Relaxed structures from a DFT study of these cases:
- an O vacancy near the interface of amorphous Al2O3 on amorphous In3GaZn2O8
- an O vacancy with 2 N in place of 2 O beside it near the interface of amorphous Al2O3 on amorphous In3GaZn2O8

They can include metastable forms and reference structures, such as a clean host or a free molecule. Learned potentials proposed many of the starting structures, and made any amorphous part.

A periodic cell (Al52Ga10In30N2O155Zn20), relaxed in r2SCAN:
269
Lattice="11 0 0 0 11 0 0 0 26.1985" pbc="T T T"
O 1.032 4.888 0.02
O 0.418 10.116 0.206
In 8.33 3.431 0.332
O 7.587 9.384 0.255
O 5.612 7.021 0.615
Zn 3.613 0.248 0.715
In 2.589 3.569 0.651
Zn 6.92 0.137 0.802
O 9.281 5.117 0.993
Ga 5.753 5.114 1.062
In 3.53 7.341 1.111
In 9.456 9.181 1.126
O 5.992 3.06 1.155
O 1.399 7.796 1.193
In 0.014 6.228 1.332
O 3.868 5.093 1.409
Zn 0.075 2.195 1.604
O 9.211 2.159 1.678
O 3.341 9.585 1.666
O 3.364 1.889 1.817
Zn 1.401 9.724 2.023
O 9.468 7.478 2.391
O 5.931 10.898 2.469
O 1.345 3.327 2.593
O 0.895 0.616 2.659
O 6.601 5.497 2.731
Zn 8.524 5.637 2.704
O 8.901 10.477 2.664
In 5.303 1.954 2.797
O 4.047 7.132 3.157
Zn 4.059 5.022 3.413
Ga 2.281 1.69 3.451
Zn 8.89 2.601 3.505
O 0.588 6.37 3.532
In 4.333 9.503 3.473
O 0.284 9.305 3.724
Ga 10.373 10.956 3.674
O 7.163 1.887 3.875
O 9.437 4.396 3.991
O 3.709 0.504 4.107
Ga 10.235 7.624 4.125
O 4.705 3.399 4.186
In 7.283 10.643 4.216
In 0.61 4.303 4.321
Zn 2.386 7.017 4.267
In 6.386 6.681 4.492
O 5.995 8.889 4.597
O 10.057 1.441 4.671
O 2.58 5.154 4.793
O 8.498 7.054 4.912
O 3.025 8.691 5.071
O 1.819 2.315 5.174
Zn 1.24 9.291 5.478
O 8.905 10.083 5.547
In 6.382 2.803 5.607
O 6.859 4.851 5.765
Zn 4.341 0.741 5.889
O 10.863 7.896 5.928
O 6.421 0.573 5.993
In 8.924 4.844 6.061
O 5.063 6.577 6.097
In 3.057 3.824 6.25
O 0.031 4.597 6.31
In 4.682 8.506 6.518
In 9.251 0.947 6.55
O 4.592 2.498 6.734
O 8.263 2.836 6.753
In 8.732 8.316 6.763
Zn 1.348 1.251 6.88
Zn 0.192 6.295 7.121
O 1.381 10.246 7.101
O 4.358 10.428 7.296
Zn 5.814 5.332 7.438
O 9.162 6.369 7.575
O 6.759 8.688 7.62
O 2.119 2.802 7.896
O 10.725 1.404 7.964
In 6.378 10.852 8.049
O 3.968 4.819 8.058
O 1.34 7.149 8.333
Ga 0.77 8.929 8.289
O 8.344 0.381 8.373
O 4.027 8.02 8.573
O 9.924 9.027 8.615
In 4.117 2.728 8.846
In 7.939 2.809 8.862
O 6.056 1.776 8.962
O 6.911 4.749 9.005
In 0.534 3.033 9.247
In 3.445 10.025 9.169
Zn 8.723 5.657 9.332
In 3.063 6.25 9.34
O 9.677 3.94 9.415
In 5.983 7.902 9.523
O 3.345 0.989 9.69
In 9.823 0.318 9.839
O 1.445 9.661 9.836
O 5.555 9.924 9.964
O 7.837 7.373 10.229
Ga 9.452 8.269 10.244
O 2.018 4.354 10.432
O 4.98 6.405 10.649
O 0.295 1.478 10.662
O 8.176 1.695 10.733
O 4.776 3.318 10.802
Zn 6.091 1.725 10.915
O 10.125 6.689 10.923
Zn 6.142 4.793 11.008
Zn 2.06 0.777 11.076
O 2.29 7.038 11.216
O 9.702 9.739 11.344
In 0.743 5.615 11.607
Zn 1.482 8.793 11.571
Zn 5.11 10.19 11.812
Ga 3.254 3.603 11.861
O 3.023 10.123 11.864
Zn 8.374 6.408 12.08
In 9.032 2.76 12.251
N 7.615 4.675 12.321
O 10.72 3.946 12.403
O 5.511 0.927 12.524
O 2.427 2.09 12.49
In 3.976 6.783 12.562
O 3.836 4.829 13.02
O 5.159 8.592 12.966
O 8.398 8.012 13.21
Ga 9.826 9.258 13.185
O 0.529 8.54 13.282
O 10.271 1.299 13.375
Ga 1.069 1.614 13.641
O 0.93 5.787 13.725
In 3.21 9.767 13.866
Ga 6.264 1.39 14.112
Al 0.002 4.372 14.089
N 7.77 2.496 14.208
Al 7.768 4.385 14.152
O 2.886 7.699 14.157
In 6.772 8.563 14.34
O 1.701 0.094 14.537
Al 1.035 7.274 14.624
O 0.932 3.066 14.786
O 9.446 4.826 14.779
O 9.481 10.062 14.824
O 6.45 10.576 14.77
O 7.19 5.718 15.236
In 9.216 1.199 15.25
O 10.346 7.38 15.469
O 5.343 1.592 15.865
Al 8.941 6.267 15.885
O 5.644 7.753 15.924
O 3.248 9.485 15.93
O 4.039 5.886 16.013
Al 3.522 7.629 16.008
O 1.817 6.873 16.221
Al 9.869 8.956 16.158
Al 5.74 5.882 16.343
Al 1.873 10.601 16.287
Al 6.233 0.128 16.445
O 2.974 3.53 16.433
Al 1.262 2.745 16.538
O 8.257 8.162 16.542
O 10.411 2.161 16.724
Al 2.463 5.23 16.679
O 7.935 0.409 16.867
O 2 1.196 16.945
Al 4.56 2.889 16.867
O 0.359 9.74 16.904
O 5.792 4.183 17.099
O 0.62 4.355 17.154
O 8.901 5.227 17.361
Al 6.667 8.254 17.437
O 5.602 9.835 17.432
Al 9.837 3.68 17.474
O 8.089 2.947 17.865
O 6.626 6.412 17.937
O 3.824 7.797 17.901
Al 7.305 4.528 18.028
Al 4.122 9.45 18.314
O 2.623 10.324 18.279
Al 7.995 1.297 18.387
O 4.276 2.019 18.388
O 2.556 5.354 18.471
Al 2.584 1.199 18.722
Al 0.856 9.66 18.677
O 1.463 2.62 18.921
Al 2.703 6.998 18.987
Al 1.124 4.432 19.088
O 6.527 0.631 19.152
O 1.342 8.052 19.212
O 6.92 8.556 19.206
O 10.195 3.549 19.278
O 10.172 9.123 19.282
O 9.358 0.954 19.447
O 0.037 5.796 19.514
O 0.776 0.228 19.617
Al 10.921 1.908 19.608
Al 7.252 6.825 19.684
O 7.544 4.807 19.828
Al 5.123 1.572 19.909
Al 10.689 7.487 19.969
Al 9.462 5.082 20.094
O 4.59 9.396 20.126
O 8.942 6.854 20.151
Al 6.439 9.999 20.262
Al 9.533 10.393 20.278
O 3.421 0.938 20.39
O 3.449 6.82 20.57
O 5.964 2.872 20.907
O 5.949 6.417 20.852
O 1.828 4.373 20.953
O 8.018 10.206 21.078
Al 6.153 4.674 21.286
Al 4.849 7.797 21.283
O 5.626 0.389 21.379
O 0.44 1.928 21.351
Al 0.966 0.205 21.502
Al 3.843 10.53 21.458
O 2.136 9.865 21.575
Al 2.99 5.517 21.654
O 0.227 7.433 21.678
O 9.836 4.668 21.791
O 10.441 10.382 21.772
O 6.21 8.774 21.945
Al 1.419 3.114 22.123
Al 6.479 1.732 22.231
O 4.403 4.561 22.177
Al 1.777 8.17 22.419
Al 0.238 5.761 22.624
O 3.687 8.275 22.609
Al 7.625 9.472 22.63
O 8.173 2.127 22.706
O 7.212 4.766 22.807
O 2.834 2.378 22.95
Al 8.773 3.854 22.945
O 2.003 6.334 22.86
O 4.033 10.888 23.292
O 1.043 0.429 23.445
O 0.788 4.064 23.416
Al 10.49 9.932 23.449
Al 4.178 3.388 23.5
O 9.037 8.806 23.478
O 7.09 10.911 23.641
O 5.625 2.359 23.662
Al 2.698 0.85 23.857
O 0.819 8.816 23.901
O 10.221 5.955 24.05
O 5.057 6.338 24.076
Al 8.38 1.148 24.224
Al 6.601 5.654 24.247
Al 4.164 7.788 24.219
Al 5.433 10.662 24.352
Al 9.333 7.344 24.505
O 9.839 0.232 24.567
O 9.346 3.482 24.591
O 5.409 8.97 24.836
O 7.626 6.997 24.856
Al 0.036 4.019 24.997
Al 0.547 0.644 25.316
O 4.028 3.322 25.275
O 2.849 7.954 25.364
O 2.372 0.668 25.532
O 7.476 1.685 25.642
Al 5.7 2.514 25.59
O 6.599 4.476 25.571
Al 1.091 8.468 25.664
O 5.222 0.66 25.81
O 0.436 2.364 25.844
Al 6.587 8.088 25.842
O 10.301 7.828 25.902

A periodic cell (Al52Ga10In30N2O155Zn20, charge +3, net moment 1 μB), relaxed in r2SCAN:
269
Lattice="11 0 0 0 11 0 0 0 26.1985" pbc="T T T"
O 1.036 4.854 0.009
O 0.412 10.079 0.231
O 7.613 9.392 0.276
In 8.336 3.417 0.36
Zn 3.636 0.22 0.709
In 2.615 3.572 0.679
O 5.62 7.03 0.652
Zn 6.946 0.152 0.797
O 9.308 5.079 1.034
Ga 5.782 5.119 1.078
In 3.536 7.322 1.122
O 6.006 3.056 1.179
O 1.405 7.77 1.218
In 9.471 9.151 1.153
In 0.03 6.197 1.344
O 3.892 5.091 1.422
Zn 0.084 2.156 1.631
O 9.221 2.113 1.685
O 3.363 9.561 1.668
O 3.404 1.868 1.811
Zn 1.424 9.692 2.038
O 9.514 7.457 2.426
O 5.992 10.883 2.478
O 1.362 3.306 2.577
O 0.925 0.572 2.691
O 6.644 5.483 2.75
Zn 8.57 5.612 2.739
O 8.958 10.44 2.714
In 5.334 1.943 2.821
O 4.097 7.115 3.168
Ga 2.333 1.655 3.403
Zn 4.101 5.034 3.409
In 4.417 9.484 3.439
Zn 8.931 2.565 3.51
O 0.615 6.351 3.596
Ga 10.414 10.93 3.735
O 0.328 9.274 3.788
O 7.186 1.869 3.902
O 9.485 4.358 4.024
O 3.821 0.507 4.095
O 4.731 3.419 4.231
Ga 10.294 7.617 4.166
In 7.357 10.608 4.218
In 0.658 4.256 4.347
Zn 2.43 7.012 4.267
In 6.431 6.666 4.492
O 6.067 8.879 4.603
O 10.057 1.414 4.724
O 2.601 5.15 4.8
O 8.584 7.029 4.948
O 3.111 8.692 5.044
O 1.899 2.301 5.1
Zn 1.351 9.301 5.464
In 6.473 2.805 5.63
O 8.978 10.02 5.589
O 6.904 4.848 5.777
Zn 4.496 0.714 5.852
O 6.696 0.575 6.111
In 3.252 3.787 6.141
In 8.959 4.794 6.079
O 5.149 6.583 6.129
O 10.986 7.886 6.059
O 0.052 4.433 6.382
In 4.748 8.515 6.495
In 9.115 0.925 6.565
Zn 1.421 1.224 6.675
O 4.714 2.433 6.742
In 8.719 8.247 6.768
O 8.285 2.863 6.878
Zn 0.224 6.166 7.075
O 1.564 10.135 7.163
O 4.488 10.446 7.251
Zn 5.887 5.333 7.469
O 9.195 6.299 7.605
O 2.202 2.78 7.75
O 6.795 8.706 7.666
O 10.845 1.286 7.767
O 4.046 4.777 8.038
Ga 0.765 8.685 8.115
In 6.461 10.847 8.17
O 1.295 6.955 8.397
O 3.928 8.041 8.504
O 8.457 0.513 8.629
O 9.913 8.949 8.555
In 4.121 2.683 8.811
In 0.566 3.07 8.933
In 3.28 10.061 8.941
In 7.896 2.742 8.988
O 6.022 1.718 9.087
O 6.964 4.763 9.079
In 3.069 6.198 9.31
Zn 8.806 5.582 9.361
In 10.377 10.964 9.428
O 9.736 3.785 9.544
In 5.881 7.944 9.508
O 3.195 0.981 9.593
O 1.235 9.645 9.711
O 5.423 9.943 9.918
Ga 9.357 8.287 10.23
O 7.718 7.484 10.284
O 1.941 4.381 10.371
O 0.266 1.511 10.51
O 4.891 6.433 10.608
O 4.658 3.359 10.77
O 9.975 6.623 10.839
Zn 6.034 4.824 10.917
Zn 2.099 0.845 11.113
Zn 5.949 1.845 11.073
O 7.809 2.351 11.105
O 2.221 7.076 11.174
O 9.791 9.736 11.291
Zn 1.391 8.826 11.501
In 0.679 5.668 11.557
In 9.732 2.405 11.67
Zn 4.968 10.228 11.725
Ga 3.147 3.689 11.815
O 2.887 10.151 11.832
Zn 8.253 6.56 12.049
O 10.559 4.084 12.407
O 2.304 2.185 12.463
N 7.277 4.974 12.454
In 3.893 6.821 12.531
O 5.279 0.934 12.599
O 5.07 8.653 12.935
O 3.778 4.868 12.988
O 8.346 8.112 13.202
Ga 9.823 9.293 13.159
O 0.506 8.545 13.262
O 10.316 1.299 13.37
O 0.89 5.804 13.687
Ga 1.125 1.625 13.751
In 3.161 9.747 13.832
Al 10.957 4.402 14.087
Ga 6.083 1.353 14.154
Al 7.779 4.425 14.177
O 2.847 7.697 14.153
In 6.688 8.608 14.309
N 7.593 2.518 14.378
O 1.71 0.094 14.556
Al 1.008 7.28 14.608
O 0.904 3.11 14.799
O 9.415 4.827 14.815
O 9.494 10.094 14.812
O 6.442 10.606 14.804
In 9.223 1.179 15.251
O 7.18 5.733 15.255
O 10.326 7.395 15.448
O 5.308 1.603 15.91
Al 8.917 6.315 15.92
O 5.646 7.771 15.919
O 3.259 9.492 15.905
O 4.022 5.907 16.009
Al 3.497 7.646 16.001
Al 9.87 8.973 16.147
O 1.789 6.885 16.215
Al 5.719 5.906 16.348
Al 1.9 10.601 16.308
O 2.949 3.554 16.433
Al 6.231 0.147 16.494
Al 1.244 2.769 16.569
O 8.271 8.171 16.565
O 10.386 2.184 16.698
Al 2.446 5.253 16.672
O 7.939 0.448 16.861
O 1.999 1.213 16.928
Al 4.533 2.93 16.888
O 0.362 9.752 16.892
O 5.778 4.206 17.098
O 0.591 4.381 17.169
O 8.899 5.267 17.391
Al 6.672 8.266 17.443
O 5.604 9.837 17.449
Al 9.819 3.706 17.465
O 8.078 2.98 17.846
O 6.611 6.43 17.946
O 3.807 7.817 17.887
Al 7.289 4.561 18.034
Al 4.121 9.458 18.325
O 2.62 10.337 18.262
Al 7.993 1.333 18.389
O 4.257 2.06 18.4
O 2.536 5.366 18.469
Al 2.582 1.217 18.712
Al 0.845 9.68 18.661
O 1.433 2.616 18.882
Al 2.693 7.014 18.963
O 6.514 0.663 19.127
Al 1.117 4.422 19.084
O 1.316 8.057 19.196
O 6.92 8.568 19.219
O 10.185 3.563 19.27
O 10.15 9.138 19.251
O 9.35 0.97 19.449
O 0.767 0.227 19.619
Al 10.908 1.915 19.613
O 0.062 5.792 19.609
Al 7.241 6.839 19.696
O 7.539 4.831 19.836
Al 5.121 1.614 19.908
Al 10.66 7.5 19.874
Al 9.44 5.067 20.098
O 8.953 6.86 20.146
O 4.582 9.416 20.134
Al 6.436 10.02 20.258
Al 9.524 10.403 20.272
O 3.409 0.971 20.385
O 3.455 6.836 20.537
O 5.955 2.904 20.921
O 1.84 4.31 20.924
O 5.95 6.436 20.88
O 8.014 10.218 21.08
Al 6.147 4.695 21.314
Al 4.839 7.809 21.296
O 5.627 0.423 21.364
O 0.433 1.924 21.353
Al 3.869 10.588 21.443
Al 0.969 0.204 21.497
Al 2.977 5.497 21.554
O 2.169 9.88 21.579
O 0.196 7.496 21.664
O 9.814 4.62 21.786
O 10.464 10.331 21.754
O 6.178 8.807 21.965
Al 1.431 3.09 22.133
Al 6.474 1.757 22.243
O 4.362 4.586 22.19
Al 1.816 8.274 22.457
Al 0.123 5.651 22.642
O 1.823 6.374 22.638
Al 7.611 9.488 22.635
O 8.167 2.137 22.726
O 3.662 8.193 22.651
O 7.202 4.777 22.835
O 2.832 2.373 22.98
Al 8.753 3.858 22.991
O 4.044 10.876 23.28
O 1.041 0.419 23.436
O 0.793 4.071 23.428
Al 4.171 3.404 23.523
O 9.032 8.818 23.469
Al 10.479 9.947 23.452
O 5.62 2.38 23.673
O 7.087 10.918 23.65
Al 2.703 0.827 23.861
O 0.812 8.819 23.902
O 10.09 5.975 23.979
O 5.03 6.297 24.132
Al 8.384 1.151 24.238
Al 6.597 5.662 24.283
Al 4.184 7.773 24.266
Al 5.435 10.66 24.359
Al 9.292 7.37 24.518
O 9.845 0.228 24.577
O 9.379 3.446 24.614
O 7.596 7.025 24.879
O 5.398 8.973 24.872
Al 0.081 3.888 25.039
Al 0.56 0.589 25.335
O 4.028 3.32 25.297
O 2.82 7.894 25.358
O 2.381 0.58 25.527
Al 5.702 2.513 25.606
O 6.625 4.479 25.601
O 7.479 1.687 25.653
Al 1.08 8.44 25.68
O 5.229 0.662 25.812
O 0.476 2.299 25.87
O 10.307 7.794 25.902
Al 6.586 8.108 25.886

A periodic cell (Al52Ga10In30N2O155Zn20, charge +1, net moment 1 μB), relaxed in r2SCAN:
269
Lattice="11 0 0 0 11 0 0 0 26.1985" pbc="T T T"
O 1.046 4.919 0.019
O 0.427 10.131 0.215
In 8.35 3.434 0.327
O 7.605 9.386 0.258
In 2.591 3.584 0.616
O 5.638 7.026 0.618
Zn 3.618 0.261 0.701
Zn 6.924 0.138 0.785
O 9.303 5.12 0.997
Ga 5.77 5.118 1.054
In 3.556 7.351 1.105
In 9.473 9.202 1.124
O 6.007 3.066 1.157
O 1.423 7.816 1.209
In 0.025 6.255 1.329
O 3.879 5.104 1.394
Zn 0.087 2.227 1.588
O 9.224 2.159 1.683
O 3.359 9.602 1.661
O 3.381 1.91 1.799
Zn 1.417 9.734 2.025
O 9.491 7.502 2.4
O 5.97 10.905 2.471
O 1.357 3.346 2.588
O 0.915 0.63 2.659
O 6.614 5.5 2.734
Zn 8.534 5.665 2.693
O 8.932 10.478 2.693
In 5.318 1.964 2.795
O 4.09 7.14 3.159
Ga 2.311 1.711 3.413
Zn 4.062 5.028 3.381
In 4.378 9.527 3.447
Zn 8.901 2.611 3.501
O 0.597 6.408 3.557
Ga 10.406 10.994 3.676
O 0.302 9.333 3.768
O 7.168 1.902 3.887
O 9.435 4.412 3.986
O 3.775 0.538 4.084
Ga 10.249 7.662 4.142
O 4.706 3.421 4.193
Zn 2.412 7.045 4.245
In 7.318 10.655 4.217
In 0.612 4.332 4.298
In 6.373 6.697 4.476
O 6.019 8.919 4.608
O 10.042 1.447 4.705
O 2.584 5.179 4.772
O 8.511 7.082 4.907
O 3.057 8.724 5.042
O 1.866 2.311 5.137
Zn 1.284 9.313 5.489
In 6.4 2.836 5.608
O 8.902 10.079 5.602
O 6.853 4.88 5.771
Zn 4.422 0.764 5.855
O 10.897 7.92 5.99
O 6.548 0.611 6.059
In 8.916 4.835 6.053
O 5.1 6.629 6.129
In 3.118 3.843 6.193
O 0.018 4.548 6.294
In 4.696 8.56 6.504
In 9.146 0.967 6.561
O 4.619 2.505 6.729
In 8.676 8.299 6.747
Zn 1.388 1.272 6.755
O 8.248 2.874 6.804
Zn 0.159 6.244 7.08
O 1.506 10.158 7.184
O 4.404 10.488 7.268
Zn 5.823 5.364 7.456
O 9.13 6.373 7.559
O 6.743 8.75 7.659
O 2.109 2.847 7.818
O 10.81 1.309 7.852
O 3.972 4.831 8.047
In 6.405 10.901 8.127
Ga 0.743 8.776 8.219
O 1.258 7.028 8.387
O 3.901 8.082 8.533
O 8.396 0.519 8.552
O 9.885 8.991 8.601
In 4.072 2.716 8.818
In 7.918 2.801 8.928
O 5.988 1.777 9.028
In 3.279 10.1 9.015
In 0.517 3.053 9.131
O 6.895 4.79 9.051
O 9.699 3.962 9.315
Zn 8.717 5.67 9.319
In 3.028 6.244 9.322
In 10.238 0.032 9.524
In 5.872 7.979 9.513
O 3.104 1.032 9.615
O 1.217 9.707 9.799
O 5.412 9.982 9.927
O 7.718 7.447 10.248
Ga 9.34 8.3 10.274
O 1.923 4.354 10.423
O 4.881 6.461 10.609
O 0.101 1.543 10.658
O 4.657 3.376 10.764
O 7.857 2.251 10.939
Zn 6.029 4.847 10.922
O 9.976 6.654 10.894
Zn 5.975 1.872 11.031
Zn 1.974 0.823 11.121
O 2.19 7.048 11.182
O 9.7 9.771 11.327
In 0.633 5.614 11.57
Zn 1.424 8.82 11.559
Ga 3.163 3.66 11.844
Zn 4.998 10.278 11.752
O 2.91 10.159 11.855
In 9.454 2.256 12.129
Zn 8.282 6.521 12.081
O 10.549 3.967 12.428
O 2.353 2.141 12.477
N 7.282 4.95 12.465
In 3.889 6.808 12.526
O 5.383 0.962 12.591
O 5.094 8.651 12.931
O 3.798 4.858 12.996
O 8.365 8.099 13.189
Ga 9.832 9.322 13.198
O 0.492 8.522 13.271
O 10.467 1.029 13.45
O 0.902 5.759 13.675
Ga 1.218 1.558 13.791
In 3.278 9.729 13.86
Ga 6.311 1.382 14.105
N 7.891 2.422 14.116
Al 10.984 4.348 14.095
O 2.855 7.683 14.142
Al 7.836 4.298 14.173
In 6.725 8.582 14.314
O 1.845 0.05 14.598
Al 1.018 7.244 14.602
O 0.905 3.042 14.819
O 9.457 4.804 14.817
O 6.471 10.581 14.77
O 9.465 10.032 14.875
In 9.246 1.153 15.306
O 7.203 5.63 15.252
O 10.348 7.342 15.454
O 5.391 1.601 15.864
Al 8.933 6.25 15.918
O 5.681 7.714 15.903
O 3.313 9.422 15.936
O 4.048 5.856 16.005
Al 3.518 7.586 16.011
O 1.816 6.831 16.195
Al 9.895 8.907 16.177
Al 5.75 5.843 16.341
Al 1.955 10.538 16.347
O 2.973 3.5 16.437
Al 6.248 0.12 16.454
Al 1.263 2.725 16.61
O 8.294 8.099 16.575
Al 2.467 5.202 16.681
O 10.419 2.137 16.766
O 7.946 0.393 16.885
Al 4.565 2.865 16.88
O 0.397 9.69 16.903
O 2.002 1.162 16.953
O 5.785 4.159 17.129
O 0.615 4.35 17.163
O 8.905 5.213 17.392
Al 6.692 8.221 17.436
O 5.63 9.803 17.419
Al 9.839 3.672 17.494
O 8.094 2.93 17.871
O 6.627 6.389 17.941
O 3.839 7.757 17.899
Al 7.304 4.51 18.046
Al 4.153 9.409 18.306
O 2.648 10.283 18.256
Al 8 1.283 18.406
O 4.274 1.977 18.387
O 2.561 5.337 18.47
Al 2.577 1.164 18.736
Al 0.867 9.633 18.682
O 1.464 2.612 18.884
Al 2.717 6.975 18.996
Al 1.131 4.425 19.1
O 6.531 0.609 19.156
O 1.355 8.03 19.223
O 6.931 8.538 19.207
O 10.2 3.536 19.294
O 10.188 9.112 19.288
O 9.374 0.932 19.451
O 0.046 5.783 19.532
O 0.82 0.224 19.591
Al 10.928 1.894 19.598
Al 7.26 6.809 19.69
O 7.551 4.789 19.842
Al 5.122 1.547 19.913
Al 10.697 7.473 19.981
Al 9.467 5.072 20.104
O 4.6 9.373 20.122
O 8.95 6.843 20.155
Al 6.446 9.976 20.269
Al 9.531 10.372 20.284
O 3.42 0.912 20.398
O 3.464 6.802 20.575
O 5.965 2.852 20.906
O 1.847 4.353 20.946
O 5.958 6.401 20.856
O 8.023 10.193 21.087
O 0.463 1.917 21.334
Al 6.159 4.657 21.286
Al 4.862 7.778 21.287
O 5.628 0.367 21.383
Al 0.986 0.196 21.488
Al 3.851 10.501 21.465
O 2.14 9.846 21.572
Al 3.002 5.5 21.656
O 0.227 7.424 21.693
O 9.839 4.672 21.807
O 10.459 10.378 21.763
O 6.223 8.758 21.948
Al 1.431 3.102 22.122
Al 6.486 1.714 22.228
O 4.416 4.55 22.181
Al 1.786 8.16 22.422
Al 0.253 5.753 22.625
O 3.699 8.274 22.607
Al 7.638 9.454 22.64
O 8.181 2.111 22.703
O 7.216 4.751 22.807
O 2.845 2.366 22.948
Al 8.771 3.835 22.94
O 2.017 6.327 22.856
O 4.036 10.874 23.299
O 1.046 0.422 23.441
O 0.804 4.061 23.408
Al 10.514 9.94 23.446
Al 4.192 3.372 23.495
O 9.062 8.802 23.483
O 7.1 10.899 23.645
O 5.636 2.342 23.663
Al 2.702 0.841 23.852
O 0.834 8.815 23.906
O 10.276 5.943 24.092
O 5.077 6.344 24.079
Al 8.384 1.136 24.223
Al 6.617 5.652 24.242
Al 4.18 7.792 24.217
Al 5.441 10.661 24.352
Al 9.366 7.339 24.51
O 9.85 0.236 24.57
O 9.349 3.496 24.588
O 5.428 8.97 24.839
O 7.654 6.991 24.852
Al 0.027 4.09 24.979
Al 0.548 0.669 25.315
O 4.046 3.326 25.27
O 2.866 7.961 25.367
O 2.372 0.685 25.53
O 7.49 1.685 25.643
Al 5.716 2.518 25.588
O 6.615 4.476 25.571
Al 1.111 8.48 25.668
O 5.233 0.661 25.811
O 0.447 2.397 25.84
Al 6.612 8.085 25.835
O 10.323 7.833 25.913
